Relaxed surfaces of BaTe5Sc8Sb4Sn (P2/m)

Miller indices refer to the conventional cell with roughly a = 7.2 Å, b = 4.2 Å, c = 18.6 Å, beta = 97.7°. A slab's termination, or an adsorbate's site, needn't be the most stable one. Unless it was free, the lattice is the bulk crystal's, which may come from another functional.

A (001) slab with Sb4Sc8SnTe5 beyond the crystal's formula (BaSb8Sc16Sn2Te10), relaxed in r2SCAN:
37
Lattice="4.2066 0 0 0 7.2154 0 0 0 47.644" pbc="T T F"
Te 2.103 3.62 7.948
Te 0 0.023 7.958
Sc 2.103 1.215 9.471
Sc 0 4.813 9.457
Sb 0 2.41 11.328
Sb 2.103 6.011 11.293
Sc 2.103 3.623 12.933
Sc 0 7.172 12.884
Te 2.103 1.201 14.676
Sn 0 4.811 14.673
Sc 0 2.455 16.394
Sc 2.103 5.993 16.375
Sb 0 0.006 18.042
Sb 2.103 3.605 18.066
Sc 2.103 1.213 19.788
Sc 0 4.792 19.752
Te 0 2.432 21.416
Te 2.103 5.967 21.416
Ba 0 0 23.822
Te 2.103 1.248 26.228
Te 0 4.784 26.228
Sc 0 2.424 27.892
Sc 2.103 6.002 27.856
Sb 2.103 3.611 29.578
Sb 0 7.21 29.602
Sc 0 4.761 31.25
Sc 2.103 1.222 31.269
Sn 0 2.405 32.971
Te 2.103 6.014 32.968
Sc 2.103 3.592 34.711
Sc 0 0.043 34.76
Sb 0 4.805 36.316
Sb 2.103 1.205 36.351
Sc 0 2.403 38.187
Sc 2.103 6 38.173
Te 2.103 3.595 39.696
Te 0 7.193 39.686
